Relaxed surfaces of CdAl2O4 (R-3)

Miller indices refer to the conventional cell with roughly a = 14.2 Å, c = 9.6 Å. A slab's termination, or an adsorbate's site, needn't be the most stable one. Unless it was free, the lattice is the bulk crystal's, which may come from another functional.

A (11-20) slab (24 Al, 12 Cd and 48 O atoms), relaxed in r2SCAN:
84
Lattice="8.8272 0 0 3.4665 8.9321 0 0 0 27.397" pbc="T T F"
O 5.954 8.643 7.267
O 7.086 1.166 7.589
Cd 8.839 2.358 7.573
O 8.699 4.484 7.58
Cd 7.642 7.615 7.65
O 9.808 7.202 7.955
O 4.503 2.41 8.093
O 6.333 5.876 8.235
Al 9.864 5.501 8.439
O 2.597 4.739 8.488
Al 10.713 8.605 8.528
Cd 4.3 6.146 8.629
Al 1.727 0.145 8.732
O 1.706 1.945 8.826
Al 5.982 1.952 8.783
Al 7.433 4.744 8.835
O 3.569 8.292 8.793
Al 3.118 3.06 8.875
O 6.967 3.219 9.54
O 6.241 0.461 9.871
O 8.707 5.547 9.86
O 5.968 8.482 10.21
O 3.705 3.13 10.534
O 4.616 5.864 10.865
Cd 3.157 1.244 11.424
Al 5.588 7.226 11.387
Al 6.347 0.075 11.637
Al 4.29 4.326 11.648
Al 8.684 6.062 11.568
Cd 7.545 3.027 11.702
O 9.95 7.261 11.833
O 7.116 6.674 12.074
O 7.754 0.913 12.305
O 8.957 4.55 12.413
O 4.951 0.695 12.489
O 1.471 2.043 12.593
O 5.709 3.814 12.563
O 4.569 8.005 12.616
O 2.968 4.534 12.802
Al 0.502 0.664 13.083
Cd 2.852 6.69 13.122
Al 1.473 3.711 13.168
Al 4.674 0.755 14.229
Al 5.644 3.802 14.314
Cd 6.761 6.708 14.275
O 6.645 8.864 14.595
O 0.438 0.652 14.834
O 4.676 2.423 14.804
O 5.045 5.393 14.781
O 10.023 3.771 14.908
O 9.483 8.848 14.984
O 7.22 3.554 15.092
O 11.325 6.724 15.323
O 8.49 6.137 15.564
Al 1.857 0.14 15.749
Cd 7.429 1.439 15.695
Al 8.627 4.391 15.76
Al 9.757 7.336 15.829
Cd 2.99 3.222 15.973
Al 4.026 6.172 16.01
O 4.997 7.534 16.532
O 2.442 1.336 16.863
O 3.645 4.916 17.187
O 8.733 4.005 17.526
O 9.733 7.851 17.537
O 8.007 1.247 17.857
Al 3.028 1.406 18.522
O 4.441 2.521 18.571
Al 8.992 2.514 18.614
O 6.044 5.106 18.604
Al 11.007 8.654 18.562
Al 4.42 4.321 18.665
Cd 5.314 7.252 18.768
Al 7.727 4.793 18.869
O 7.016 8.659 18.909
Al 8.576 7.897 18.958
O 3.281 7.522 19.161
O 1.643 2.056 19.304
O 8.633 6.196 19.442
Cd 10.798 5.783 19.747
Cd 6.135 2.108 19.824
O 7.889 3.3 19.808
O 9.741 8.914 19.817
O 3.659 4.755 20.13

A (10-11) slab (24 Al, 12 Cd and 48 O atoms), relaxed in r2SCAN with the first 42 atoms held:
84
Lattice="8.8272 0 0 -2.6804 8.4104 0 0 0 30.4533" pbc="T T F"
Cd 4.732 4.515 11.809
Al 4.408 1.13 12.002
O 3.019 8.368 12.164
O 1.962 5.671 12.286
Al -1.13 7.916 12.316
O -0.563 3.27 12.551
O 3.008 0.368 12.734
O 0.18 0.539 12.682
O 4.808 2.599 12.908
Al 2.947 6.889 13.105
O 4.588 6.229 13.199
O -1.364 6.486 13.3
Cd 0.247 5.045 13.531
Al -0.262 1.928 13.641
Al 6.02 6.102 14.221
Al 5.669 2.765 14.443
O 7.056 1.693 14.498
O 2.391 7.23 14.743
Cd 2.865 1.172 14.759
O 1.016 2.383 14.78
O 6.163 4.425 14.773
O 4.542 2.256 15.711
O 0.77 5.061 15.68
O 5.917 7.103 15.674
Cd 4.068 8.314 15.695
Al 1.264 6.721 16.011
O -0.123 7.793 15.956
Al 0.913 3.384 16.233
Al -1.632 7.558 16.812
Cd 6.686 4.441 16.922
O -0.53 3 17.153
Al 3.986 2.597 17.348
O 2.345 3.257 17.254
O 2.125 6.887 17.546
O 6.606 0.708 17.719
O 0.606 0.537 17.771
O -1.331 6.216 17.903
Al 8.063 1.57 18.138
O 4.971 3.815 18.168
O 3.914 1.118 18.29
Al 2.524 8.356 18.451
Cd 2.201 4.971 18.645
Cd 6.21 4.44 7.567
O 5.342 2.589 8.019
O -1.714 6.166 8.246
O 4.161 4.906 8.285
O 3.627 8.187 8.369
Al 3.71 6.54 8.91
Cd 0.21 6.614 8.954
Al 5.998 1.313 9.073
Al 4.197 3.301 9.233
O 2.116 6.28 9.563
Al 6.537 6.145 9.948
O 7.41 1.931 9.981
O 4.586 1.658 10.21
O 0.276 4.429 10.16
O 4.886 6.594 10.239
O 6.429 4.444 10.45
O 3.104 3.786 10.497
Al 1.829 4.949 10.687
O -1.209 7.326 10.657
Al -0.975 3.426 10.816
Cd 7.597 0.117 11.154
Cd 2.017 0.958 19.3
Al -0.919 6.06 19.638
O -0.685 2.16 19.796
Al 5.103 4.537 19.767
O 0.504 5.042 20.004
O 3.829 5.7 19.956
O 2.047 2.892 20.215
O 2.347 7.828 20.243
O 6.657 5.057 20.294
Al 0.396 3.341 20.505
O -0.477 7.555 20.472
O 4.817 3.206 20.89
Al 2.736 6.185 21.22
Al 0.935 8.173 21.381
Al 3.223 2.946 21.543
Cd 6.723 2.872 21.499
O 3.306 1.299 22.084
O -0.181 3.32 22.208
O 2.772 4.58 22.169
O 1.591 6.897 22.434
Cd 0.723 5.046 22.886

A (10-10) slab (36 Al, 18 Cd and 72 O atoms), relaxed in r2SCAN with the first 54 atoms held:
126
Lattice="9.5811 0 0 0 14.2534 0 0 0 26.9906" pbc="T T F"
Al 8.78 4.182 11.192
Cd 2.355 4.349 11.169
O 8.794 2.429 11.264
Al 5.586 4.234 11.326
O 3.981 11.753 11.305
O 7.175 12.056 11.397
O 2.406 2.198 11.479
O 5.6 2.5 11.571
Al 3.995 10.019 11.55
O 0.787 11.825 11.613
Cd 7.226 9.904 11.707
Al 0.802 10.072 11.684
O 2.408 9.475 12.118
O 5.28 9.51 12.615
O 9.121 4.791 12.82
O 9.121 9.491 12.77
O 5.927 14.225 12.839
O 5.28 4.916 12.914
Al 7.189 12.994 12.879
O 2.086 14.081 12.9
Al 0.802 12.904 12.992
Cd 4.032 13.097 13.013
Al 2.392 1.543 13.104
Al 5.586 1.685 13.125
O 2.408 5.364 13.132
O 8.796 13.668 13.179
Cd 8.743 1.622 13.281
Cd 7.226 5.505 13.709
O 7.173 7.712 13.811
O 3.979 1.763 13.859
Al 0.802 5.441 13.866
Al 3.995 5.583 13.887
Cd 2.355 8.283 13.978
Al 5.586 8.476 13.999
O 1.107 2.211 14.077
O 4.301 7.299 14.091
Al 8.78 8.386 14.111
O 6.847 2.336 14.171
O 0.46 7.155 14.152
O 6.847 11.889 14.221
O 1.107 11.87 14.376
O 3.979 11.905 14.873
Al 5.586 11.308 15.307
Cd 8.743 11.476 15.284
O 0.787 4.627 15.419
O 5.6 9.556 15.378
Al 2.392 11.361 15.441
O 3.981 4.929 15.512
O 8.794 9.324 15.594
Al 0.802 2.892 15.665
O 7.175 4.698 15.727
O 2.406 9.627 15.686
Cd 4.032 2.778 15.821
Al 7.189 2.945 15.798
Cd 7.862 6.372 7.437
O 6.724 4.741 7.49
O 0.345 5.489 7.453
O 3.455 4.755 7.637
Cd 0.942 3.591 8.027
O 9.17 7.891 8.321
O 5.196 7.126 8.4
Al 4.078 3.48 8.606
Al 3.824 6.095 8.642
O 5.586 2.631 8.738
O 8.538 2.607 8.663
Al 7.071 3.604 8.694
O 2.651 2.465 8.83
Al 0.715 6.472 8.832
O 2.634 11.566 8.831
O 8.398 11.287 8.929
O 2.375 7.07 9.014
Cd 2.391 9.372 8.96
Al 8.696 9.479 9.071
O 5.583 12.516 9.067
Al 5.597 8.448 9.324
Cd 0.758 12.464 9.489
O 0.782 0.471 9.708
O 7.149 8.958 9.734
Al 3.948 12.44 9.668
Al 7.204 12.466 9.67
Al 8.821 1.305 9.841
O 7.671 14.224 9.764
Cd 5.612 0.782 9.94
Al 2.355 1.178 10.017
O 4.324 9.306 9.994
O 3.575 14.184 9.966
O 4.291 4.757 10.098
O 0.516 9.505 10.083
O 0.448 5.127 10.195
O 7.153 4.495 10.473
O 8.815 2.632 16.518
O 5.939 2 16.796
O 2.097 2.369 16.893
O 5.871 11.875 16.908
Al 4.032 5.949 16.974
O 2.813 7.197 17.025
O 2.063 12.074 16.997
Al 7.148 5.821 17.15
Cd 0.776 6.345 17.05
O 8.297 7.156 17.226
O 5.605 6.656 17.283
Al 2.439 8.94 17.323
Al 8.765 8.914 17.321
O 8.82 12.422 17.257
Cd 5.63 8.917 17.502
Al 0.79 12.932 17.667
O 0.804 8.864 17.924
Al 7.272 11.901 17.919
O 4.013 0.056 17.977
Cd 3.996 12.008 18.031
O 7.571 10.093 18.062
Al 5.672 0.655 18.159
O 3.737 4.662 18.16
O 3.754 9.814 18.159
Al 2.564 1.032 18.349
Al 8.898 3.523 18.296
O 0.802 4.496 18.252
O 7.43 4.519 18.327
Al 2.31 3.647 18.385
O 1.192 0 18.59
O 6.798 13.49 18.67
Cd 5.446 3.535 18.963
O 2.932 2.372 19.353
O 6.043 1.637 19.538
O 9.245 2.386 19.501
Cd 8.106 0.754 19.554

A (4-3-11) slab (48 Al, 24 Cd and 96 O atoms), relaxed in r2SCAN:
168
Lattice="10.4172 0 0 3.8764 16.7311 0 0 0 27.1882" pbc="T T F"
O 9.783 2.606 7.41
O 7.677 7.418 7.444
Cd 7.996 1.41 7.524
O 3.327 1.355 7.632
Cd 1.39 2.043 7.561
O 11.412 7.432 7.596
O 6.26 2.505 7.783
O 8.7 12.785 7.905
Al 7.253 11.947 7.976
Al 7.508 5.909 8.179
O 5.716 12.599 8.16
Al 2.379 8.038 8.318
Al 4.912 1.583 8.387
Al 8.095 8.727 8.423
O 3.941 7.412 8.462
O 7.424 10.286 8.466
Cd 6.985 16.106 8.515
O 9.24 16.588 8.523
O 12.209 16.297 8.662
O 0.845 0.17 8.824
O 8.86 5.012 8.759
O 6.022 5.378 8.762
Al 9.555 3.4 8.961
O 3.16 4.67 9.054
Al 4.375 5.888 9.168
Cd 10.502 6.508 9.227
Al 9.688 12.777 9.333
O 11.053 11.687 9.369
Al 10.6 15.957 9.399
Al 13.778 15.991 9.381
Al 5.191 13.412 9.604
O 3.66 14.297 9.631
O 11.16 3.341 9.668
O 9.017 8.163 9.74
O 2.123 9.099 9.656
O 10.46 14.29 9.798
Cd 6.473 3.555 9.944
O 6.487 14.586 9.915
O 8.495 2.439 10.006
O 4.808 2.175 10.066
Al 2.09 4.309 10.33
Al 11.67 10.431 10.378
Cd 12.31 13.315 10.572
Cd 1.109 1.419 10.683
O 8.642 12.418 10.742
Cd 6.987 11.028 10.781
O 6.949 0.127 10.918
O 4.495 6.212 10.917
O 5.167 12.204 10.915
O 11.662 5.726 11.003
O 9.744 0.067 11.222
O 2.967 0.371 11.162
Al 8.277 1.197 11.231
Cd 3.433 8.1 11.158
Al 9.179 8.654 11.425
O 12.859 11.283 11.383
Al 3.922 1.823 11.493
O 10.443 9.842 11.497
Al 6.68 15.388 11.455
O 2.666 3.122 11.592
O 7.635 9.325 11.89
O 4.807 9.633 11.994
Al 4.081 11.26 11.963
O 6.464 4.392 12.098
Al 5.367 5.769 12.346
Al 8.718 13.118 12.341
O 5.206 15.045 12.318
O 9.614 7.24 12.368
O 8.05 14.761 12.368
Al 11.217 6.531 12.519
O 12.638 14.462 12.485
Al 13.982 15.55 12.565
Cd 9.694 16.211 12.605
O 8.084 1.984 12.784
O 2.02 7.761 12.818
Al 6.2 8.936 12.836
O 6.215 7.199 12.913
O 4.823 1.414 12.953
O 10.321 13.066 13.044
Cd 10.752 10.923 13.349
O 7.613 12.157 13.345
Al 7.265 3.462 13.365
O 4.159 12.054 13.523
Cd 2.594 4.119 13.573
Cd 5.825 13.388 13.615
O 4.26 5.453 13.665
O 11.223 5.351 13.843
Cd 8.084 6.585 13.84
Al 11.571 14.045 13.824
O 8.515 4.441 14.144
O 14.013 16.094 14.235
O 12.621 10.309 14.275
Al 2.219 8.572 14.352
O 6.399 9.747 14.371
O 10.752 15.524 14.404
Cd 9.142 1.297 14.584
Al 4.854 1.958 14.623
O 6.198 3.046 14.703
Al 7.62 10.976 14.669
O 10.786 2.747 14.82
Al 10.118 4.389 14.847
O 9.223 10.268 14.82
Al 3.052 11.739 14.842
O 3.212 2.462 14.87
O 12.372 13.115 15.091
Al 4.338 6.247 15.225
O 3.612 7.874 15.194
O 11.202 8.182 15.298
O 5.753 14.385 15.596
Al 1.739 2.119 15.733
O 8.394 7.666 15.692
Al 4.496 15.684 15.696
O 5.977 6.225 15.806
Al 9.657 8.854 15.763
O 1.575 0.405 16.026
O 5.216 0.709 15.966
Cd 4.986 9.407 16.031
Al 10.559 16.311 15.957
O 7.174 11.782 16.185
O 8.011 0.649 16.27
O 3.252 5.303 16.274
O 3.924 11.296 16.271
O 10.194 5.089 16.446
Cd 11.85 6.479 16.407
Cd 7.309 16.089 16.506
Cd 6.526 4.192 16.616
Al 7.166 7.077 16.81
Al 6.329 13.199 16.858
O 3.611 15.332 17.122
Cd 12.364 13.953 17.244
O 10.341 15.069 17.182
O 1.932 2.921 17.273
O 8.376 3.218 17.39
O 9.819 9.345 17.448
O 6.296 8.409 17.532
O 7.676 14.167 17.52
O 4.759 3.211 17.557
Al 3.228 4.096 17.584
Al 5.058 1.516 17.807
Al 8.236 1.55 17.789
O 7.783 5.82 17.819
Al 9.148 4.73 17.855
Cd 8.335 11 17.962
Al 4.044 11.619 18.02
O 5.259 12.837 18.134
Al 9.281 14.108 18.227
O 3.698 0.606 18.364
O 12.814 12.129 18.426
O 9.976 12.496 18.429
O 6.628 1.211 18.526
O 9.596 0.919 18.665
Cd 1.434 1.401 18.673
O 11.412 7.221 18.722
O 4.478 10.096 18.726
Al 10.741 8.781 18.766
Al 13.924 15.925 18.802
Al 6.04 9.469 18.87
O 2.703 4.909 19.028
Al 11.328 11.599 19.009
Al 11.583 5.56 19.212
O 10.136 4.723 19.283
O 12.576 15.003 19.405
O 7.424 10.076 19.592
Cd 7.028 15.465 19.627
O 5.092 16.153 19.556
O 11.16 10.089 19.744
Cd 10.84 16.097 19.664
O 9.053 14.901 19.778
